Relaxed surfaces of RhPt5Ge2 (I422)

Miller indices refer to the conventional cell with roughly a = 5.5 Å, c = 7.9 Å. A slab's termination, or an adsorbate's site, needn't be the most stable one. Unless it was free, the lattice is the bulk crystal's, which may come from another functional.

A (101) slab (4 Ge, 10 Pt and 2 Rh atoms), relaxed in r2SCAN with the first 8 atoms held:
16
Lattice="5.4705 0 0 -2.7353 4.8546 0 0 0 21.6252" pbc="T T F"
Pt 3.797 1.059 9.43
Pt 0 3.314 9.683
Ge 2.735 3.314 9.683
Pt 1.061 0.714 9.936
Pt 1.674 4.372 11.69
Ge 0 1.772 11.943
Rh 2.735 1.772 11.943
Pt -1.061 4.027 12.195
Ge 0.266 4.773 7.241
Pt -0.901 2.626 7.257
Pt 1.782 2.059 7.615
Rh 2.702 4.685 7.573
Pt 0.985 2.954 13.984
Pt 0.051 0.323 14.132
Ge 2.529 0.28 14.341
Pt 3.678 2.405 14.368

A (101) slab (4 Ge, 10 Pt and 2 Rh atoms), relaxed in r2SCAN with the first 8 atoms held:
16
Lattice="5.4705 0 0 -2.7353 4.8546 0 0 0 21.6252" pbc="T T F"
Pt -0.901 2.626 6.007
Ge 0.266 4.773 5.991
Rh 2.702 4.685 6.323
Pt 1.782 2.059 6.365
Pt 3.797 1.059 8.18
Pt 0 3.314 8.433
Ge 2.735 3.314 8.433
Pt 1.061 0.714 8.686
Pt 1.66 4.469 10.409
Rh 2.669 1.846 10.622
Ge 0.146 1.791 10.793
Pt -1.008 3.989 10.93
Pt 1.072 3.008 12.796
Pt 0.126 0.333 12.885
Ge 2.58 0.279 13.099
Pt 3.739 2.387 13.078

A (101) slab (4 Ge, 10 Pt and 2 Rh atoms), relaxed in r2SCAN with the first 8 atoms held:
16
Lattice="5.4705 0 0 -2.7353 4.8546 0 0 0 21.6252" pbc="T T F"
Ge 2.529 0.28 6.035
Pt 3.678 2.405 6.007
Pt 0.051 0.323 6.244
Pt 0.985 2.954 6.392
Pt -1.061 4.027 8.18
Ge 0 1.772 8.433
Rh 2.735 1.772 8.433
Pt 1.674 4.372 8.686
Pt 1.097 0.694 10.407
Pt 0.057 3.291 10.649
Ge 2.668 3.272 10.73
Pt 3.802 1.063 10.942
Pt 1.78 2.011 12.793
Rh 2.714 4.659 12.784
Pt -0.888 2.614 13.089
Ge 0.284 4.748 13.124

A (101) slab with H2O added as an adsorbate (12 Ge, 2 H, 1 O, 30 Pt and 6 Rh atoms), relaxed in r2SCAN with the first 24 atoms held:
51
Lattice="-8.2058 4.8546 0 -8.2058 -4.8546 0 0 0 21.6252" pbc="T T F"
Pt -9.999 -2.45 6.007
Pt -4.528 -2.45 6.007
Ge -13.882 0.28 6.035
Ge -8.412 0.28 6.035
Ge -2.941 0.28 6.035
Pt -7.263 2.405 6.007
Pt -8.155 -4.532 6.244
Pt -10.89 0.323 6.244
Pt -5.419 0.323 6.244
Pt -12.692 -1.901 6.392
Pt -7.221 -1.901 6.392
Pt -9.956 2.954 6.392
Pt -14.738 -0.827 8.18
Pt -9.267 -0.827 8.18
Pt -3.797 -0.827 8.18
Rh -10.941 -3.082 8.433
Ge -8.206 -3.082 8.433
Rh -5.471 -3.082 8.433
Ge -10.941 1.772 8.433
Rh -8.206 1.772 8.433
Ge -5.471 1.772 8.433
Pt -12.003 -0.482 8.686
Pt -6.532 -0.482 8.686
Pt -1.061 -0.482 8.686
Pt -7.11 -4.167 10.394
Pt -9.841 0.702 10.408
Pt -4.39 0.66 10.442
Pt -13.608 -1.582 10.642
Pt -2.667 -1.56 10.639
Ge -11.009 -1.557 10.741
Pt -8.142 -1.563 10.656
Ge -8.271 3.281 10.734
Ge -5.543 -1.557 10.776
Pt -9.882 -3.768 10.929
Pt -12.619 1.08 10.937
Pt -7.137 1.07 10.934
Pt -6.434 -2.83 12.781
Rh -10.96 -0.151 12.796
Pt -9.174 2.069 12.801
Pt -3.701 2.05 12.8
Rh -8.216 4.698 12.784
Rh -5.539 -0.113 12.886
Pt -9.115 -2.235 13.094
Ge -13.39 -0.093 13.121
Ge -8.005 -0.078 13.076
Ge -2.435 -0.075 13.092
Pt -11.831 2.646 13.088
Pt -6.391 2.652 13.092
O -5.424 -0.214 15.16
H -4.839 -0.978 15.272
H -4.872 0.564 15.323

A (101) slab with H2O added as an adsorbate (12 Ge, 2 H, 1 O, 30 Pt and 6 Rh atoms), relaxed in r2SCAN with the first 24 atoms held:
51
Lattice="-8.2058 4.8546 0 -8.2058 -4.8546 0 0 0 21.6252" pbc="T T F"
Pt -9.107 -2.228 6.007
Ge -13.411 -0.081 5.991
Ge -7.94 -0.081 5.991
Ge -2.47 -0.081 5.991
Pt -11.842 2.626 6.007
Pt -6.371 2.626 6.007
Rh -10.974 -0.17 6.323
Rh -5.504 -0.17 6.323
Rh -8.239 4.685 6.323
Pt -6.423 -2.795 6.365
Pt -9.159 2.059 6.365
Pt -3.688 2.059 6.365
Pt -9.88 -3.796 8.18
Pt -12.615 1.059 8.18
Pt -7.144 1.059 8.18
Pt -13.676 -1.541 8.433
Ge -10.941 -1.541 8.433
Pt -8.206 -1.541 8.433
Ge -5.471 -1.541 8.433
Pt -2.735 -1.541 8.433
Ge -8.206 3.314 8.433
Pt -7.144 -4.141 8.686
Pt -9.88 0.714 8.686
Pt -4.409 0.714 8.686
Pt -12.018 -0.424 10.409
Pt -6.535 -0.413 10.4
Pt -1.092 -0.406 10.4
Rh -8.276 1.823 10.626
Rh -11.006 -3.053 10.662
Rh -5.514 -3.072 10.727
Ge -8.07 -3.073 10.762
Ge -10.811 1.765 10.796
Ge -5.332 1.778 10.783
Pt -14.711 -0.897 10.909
Pt -9.222 -0.876 10.917
Pt -3.769 -0.912 10.942
Pt -12.605 -1.859 12.8
Pt -7.156 -1.841 12.772
Pt -9.863 3.026 12.781
Pt -8.114 -4.512 12.87
Pt -10.807 0.323 12.88
Pt -5.353 0.335 12.882
Ge -2.879 0.338 13.009
Pt -4.522 -2.498 13.139
Pt -9.922 -2.417 13.109
Ge -13.874 0.238 13.052
Ge -8.355 0.294 13.084
Pt -7.2 2.398 13.096
H -11.251 2.606 15.345
O -4.012 -2.248 15.402
H -4.257 -1.328 15.565

A (101) slab with NH3 added as an adsorbate (12 Ge, 3 H, 1 N, 30 Pt and 6 Rh atoms), relaxed in r2SCAN with the first 24 atoms held:
52
Lattice="-8.2058 4.8546 0 -8.2058 -4.8546 0 0 0 21.6252" pbc="T T F"
Pt -9.999 -2.45 6.007
Pt -4.528 -2.45 6.007
Ge -13.882 0.28 6.035
Ge -8.412 0.28 6.035
Ge -2.941 0.28 6.035
Pt -7.263 2.405 6.007
Pt -8.155 -4.532 6.244
Pt -10.89 0.323 6.244
Pt -5.419 0.323 6.244
Pt -12.692 -1.901 6.392
Pt -7.221 -1.901 6.392
Pt -9.956 2.954 6.392
Pt -14.738 -0.827 8.18
Pt -9.267 -0.827 8.18
Pt -3.797 -0.827 8.18
Rh -10.941 -3.082 8.433
Ge -8.206 -3.082 8.433
Rh -5.471 -3.082 8.433
Ge -10.941 1.772 8.433
Rh -8.206 1.772 8.433
Ge -5.471 1.772 8.433
Pt -12.003 -0.482 8.686
Pt -6.532 -0.482 8.686
Pt -1.061 -0.482 8.686
Pt -9.847 0.688 10.392
Pt -4.373 0.698 10.408
Pt -15.348 0.624 10.465
Pt -13.605 -1.57 10.638
Pt -8.148 -1.602 10.629
Ge -11 -1.568 10.74
Ge -5.547 -1.562 10.739
Pt -2.673 -1.563 10.665
Ge -8.283 3.279 10.778
Pt -9.875 -3.786 10.934
Pt -12.627 1.081 10.921
Pt -7.149 1.066 10.941
Pt -6.453 -2.799 12.785
Rh -10.959 -0.139 12.791
Rh -5.491 -0.149 12.801
Pt -9.176 2.028 12.781
Pt -3.708 2.085 12.799
Rh -8.301 4.755 12.945
Ge -2.58 -0.084 13.037
Pt -9.14 -2.184 13.094
Ge -13.382 -0.064 13.089
Ge -7.923 -0.086 13.133
Pt -11.867 2.602 13.104
Pt -6.367 2.656 13.085
N -8.256 4.553 15.082
H -8.879 3.817 15.397
H -7.314 4.318 15.377
H -8.526 -4.276 15.507

A (101) slab with NH3 added as an adsorbate (12 Ge, 3 H, 1 N, 30 Pt and 6 Rh atoms), relaxed in r2SCAN with the first 24 atoms held:
52
Lattice="-8.2058 4.8546 0 -8.2058 -4.8546 0 0 0 21.6252" pbc="T T F"
Pt -9.107 -2.228 6.007
Ge -13.411 -0.081 5.991
Ge -7.94 -0.081 5.991
Ge -2.47 -0.081 5.991
Pt -11.842 2.626 6.007
Pt -6.371 2.626 6.007
Rh -10.974 -0.17 6.323
Rh -5.504 -0.17 6.323
Rh -8.239 4.685 6.323
Pt -6.423 -2.795 6.365
Pt -9.159 2.059 6.365
Pt -3.688 2.059 6.365
Pt -9.88 -3.796 8.18
Pt -12.615 1.059 8.18
Pt -7.144 1.059 8.18
Pt -13.676 -1.541 8.433
Ge -10.941 -1.541 8.433
Pt -8.206 -1.541 8.433
Ge -5.471 -1.541 8.433
Pt -2.735 -1.541 8.433
Ge -8.206 3.314 8.433
Pt -7.144 -4.141 8.686
Pt -9.88 0.714 8.686
Pt -4.409 0.714 8.686
Pt -12.007 -0.427 10.411
Pt -6.522 -0.416 10.401
Pt -1.087 -0.403 10.401
Rh -8.282 1.819 10.629
Rh -10.992 -3.053 10.663
Ge -8.053 -3.071 10.764
Rh -5.49 -3.078 10.752
Ge -10.817 1.769 10.803
Ge -5.307 1.772 10.793
Pt -14.707 -0.92 10.89
Pt -9.211 -0.878 10.918
Pt -3.767 -0.909 10.948
Pt -12.584 -1.847 12.81
Pt -7.128 -1.841 12.779
Pt -9.835 3.037 12.776
Pt -8.083 -4.511 12.868
Pt -10.772 0.323 12.885
Pt -5.336 0.348 12.891
Ge -13.837 0.27 12.978
Ge -2.86 0.344 13.002
Pt -9.895 -2.419 13.112
Ge -8.321 0.295 13.079
Pt -7.175 2.404 13.093
Pt -4.476 -2.464 13.187
N -4.095 -2.275 15.311
H -11.308 2.46 15.482
H -4.374 -1.346 15.608
H -12.815 1.893 15.849

A (101) slab with NH3 added as an adsorbate (12 Ge, 3 H, 1 N, 30 Pt and 6 Rh atoms), relaxed in r2SCAN with the first 24 atoms held:
52
Lattice="-8.2058 4.8546 0 -8.2058 -4.8546 0 0 0 21.6252" pbc="T T F"
Pt -9.999 -2.45 6.007
Pt -4.528 -2.45 6.007
Ge -13.882 0.28 6.035
Ge -8.412 0.28 6.035
Ge -2.941 0.28 6.035
Pt -7.263 2.405 6.007
Pt -8.155 -4.532 6.244
Pt -10.89 0.323 6.244
Pt -5.419 0.323 6.244
Pt -12.692 -1.901 6.392
Pt -7.221 -1.901 6.392
Pt -9.956 2.954 6.392
Pt -14.738 -0.827 8.18
Pt -9.267 -0.827 8.18
Pt -3.797 -0.827 8.18
Rh -10.941 -3.082 8.433
Ge -8.206 -3.082 8.433
Rh -5.471 -3.082 8.433
Ge -10.941 1.772 8.433
Rh -8.206 1.772 8.433
Ge -5.471 1.772 8.433
Pt -12.003 -0.482 8.686
Pt -6.532 -0.482 8.686
Pt -1.061 -0.482 8.686
Pt -7.126 -4.147 10.403
Pt -9.848 0.71 10.412
Pt -4.356 0.7 10.393
Pt -13.617 -1.558 10.66
Ge -10.995 -1.569 10.74
Ge -5.539 -1.586 10.698
Pt -2.671 -1.539 10.678
Ge -8.277 3.282 10.728
Pt -8.177 -1.53 10.755
Pt -12.609 1.068 10.924
Pt -7.128 1.091 10.908
Pt -9.857 -3.752 10.96
Pt -6.428 -2.846 12.766
Rh -11.024 -0.172 12.785
Rh -5.468 -0.191 12.753
Pt -9.196 2.032 12.81
Pt -3.732 2.007 12.778
Rh -8.236 4.652 12.781
Ge -13.443 -0.123 13.114
Ge -2.488 -0.144 13.057
Ge -7.878 -0.024 13.08
Pt -11.874 2.581 13.101
Pt -6.405 2.594 13.107
Pt -9.071 -2.158 13.189
N -9.525 -2.377 15.287
H -10.53 -2.48 15.392
H -9.071 -3.214 15.636
H -9.216 -1.583 15.834

A (101) slab (12 Ge, 30 Pt and 6 Rh atoms), relaxed in r2SCAN with the first 24 atoms held:
48
Lattice="-8.2058 4.8546 0 -8.2058 -4.8546 0 0 0 21.6252" pbc="T T F"
Pt -9.107 -2.228 6.007
Ge -13.411 -0.081 5.991
Ge -7.94 -0.081 5.991
Ge -2.47 -0.081 5.991
Pt -11.842 2.626 6.007
Pt -6.371 2.626 6.007
Rh -10.974 -0.17 6.323
Rh -5.504 -0.17 6.323
Rh -8.239 4.685 6.323
Pt -6.423 -2.795 6.365
Pt -9.159 2.059 6.365
Pt -3.688 2.059 6.365
Pt -9.88 -3.796 8.18
Pt -12.615 1.059 8.18
Pt -7.144 1.059 8.18
Pt -13.676 -1.541 8.433
Ge -10.941 -1.541 8.433
Pt -8.206 -1.541 8.433
Ge -5.471 -1.541 8.433
Pt -2.735 -1.541 8.433
Ge -8.206 3.314 8.433
Pt -7.144 -4.141 8.686
Pt -9.88 0.714 8.686
Pt -4.409 0.714 8.686
Pt -12.017 -0.383 10.406
Pt -6.548 -0.385 10.407
Pt -1.077 -0.384 10.407
Rh -11.005 -3.009 10.624
Rh -5.537 -3.011 10.627
Rh -8.27 1.845 10.623
Ge -8.063 -3.061 10.788
Ge -10.795 1.793 10.79
Ge -5.327 1.793 10.787
Pt -14.687 -0.866 10.932
Pt -9.215 -0.864 10.932
Pt -3.746 -0.868 10.932
Pt -12.61 -1.838 12.788
Pt -7.138 -1.838 12.792
Pt -9.876 3.017 12.793
Pt -8.089 -4.514 12.882
Pt -10.824 0.341 12.883
Pt -5.354 0.343 12.882
Pt -9.945 -2.459 13.085
Pt -4.475 -2.459 13.085
Ge -13.84 0.288 13.095
Ge -8.37 0.284 13.101
Ge -2.899 0.289 13.095
Pt -7.213 2.393 13.084

A (101) slab (12 Ge, 30 Pt and 6 Rh atoms), relaxed in r2SCAN with the first 24 atoms held:
48
Lattice="-8.2058 4.8546 0 -8.2058 -4.8546 0 0 0 21.6252" pbc="T T F"
Pt -9.999 -2.45 6.007
Pt -4.528 -2.45 6.007
Ge -13.882 0.28 6.035
Ge -8.412 0.28 6.035
Ge -2.941 0.28 6.035
Pt -7.263 2.405 6.007
Pt -8.155 -4.532 6.244
Pt -10.89 0.323 6.244
Pt -5.419 0.323 6.244
Pt -12.692 -1.901 6.392
Pt -7.221 -1.901 6.392
Pt -9.956 2.954 6.392
Pt -14.738 -0.827 8.18
Pt -9.267 -0.827 8.18
Pt -3.797 -0.827 8.18
Rh -10.941 -3.082 8.433
Ge -8.206 -3.082 8.433
Rh -5.471 -3.082 8.433
Ge -10.941 1.772 8.433
Rh -8.206 1.772 8.433
Ge -5.471 1.772 8.433
Pt -12.003 -0.482 8.686
Pt -6.532 -0.482 8.686
Pt -1.061 -0.482 8.686
Pt -7.109 -4.165 10.405
Pt -9.843 0.691 10.406
Pt -4.373 0.691 10.405
Pt -13.618 -1.569 10.651
Ge -11.008 -1.588 10.726
Pt -8.149 -1.569 10.651
Ge -5.538 -1.589 10.727
Pt -2.678 -1.568 10.653
Ge -8.274 3.264 10.724
Pt -9.874 -3.794 10.944
Pt -12.608 1.061 10.943
Pt -7.138 1.06 10.944
Pt -6.42 -2.851 12.794
Rh -10.955 -0.204 12.782
Rh -5.484 -0.204 12.782
Pt -9.154 2.002 12.795
Pt -3.686 2.005 12.793
Rh -8.221 4.648 12.779
Pt -9.09 -2.254 13.093
Ge -13.388 -0.118 13.119
Ge -7.916 -0.12 13.119
Ge -2.446 -0.116 13.121
Pt -11.823 2.604 13.094
Pt -6.353 2.602 13.091
